Relaxed crystal structures

Gd3InN (Pm-3m), relaxed in PBE:
{"group": "Pm-3m", "cell": {"a": 4.885}, "sites": [["Gd", "3c", 0, 0.5, 0.5], ["In", "1a", 0, 0, 0], ["N", "1b", 0.5, 0.5, 0.5]]}

Ca2LaPbN (P4/mmm), relaxed in PBE:
{"group": "P4/mmm", "cell": {"a": 4.969, "c": 5.08}, "sites": [["Ca", "2e", 0, 0.5, 0.5], ["La", "1c", 0.5, 0.5, 0], ["Pb", "1a", 0, 0, 0], ["N", "1d", 0.5, 0.5, 0.5]]}

La3SnN (Pm-3m), relaxed in PBE:
{"group": "Pm-3m", "cell": {"a": 5.114}, "sites": [["La", "3c", 0, 0.5, 0.5], ["Sn", "1a", 0, 0, 0], ["N", "1b", 0.5, 0.5, 0.5]]}

Zr5Sn3N (P63/mcm), relaxed in PBE:
{"group": "P6_3/mcm", "cell": {"a": 8.477, "c": 5.792}, "sites": [["Zr", "4d", "1/3", "2/3", 0], ["Zr", "6g", 0.2193, 0, 0.25], ["Sn", "6g", 0.5944, 0, 0.25], ["N", "2b", 0, 0, 0]]}

Pr3InN (Pm-3m), relaxed in PBE:
{"group": "Pm-3m", "cell": {"a": 5.093}, "sites": [["Pr", "3c", 0, 0.5, 0.5], ["In", "1a", 0, 0, 0], ["N", "1b", 0.5, 0.5, 0.5]]}

La3HgN (Pm-3m), relaxed in PBE:
{"group": "Pm-3m", "cell": {"a": 5.112}, "sites": [["La", "3c", 0, 0.5, 0.5], ["Hg", "1a", 0, 0, 0], ["N", "1b", 0.5, 0.5, 0.5]]}
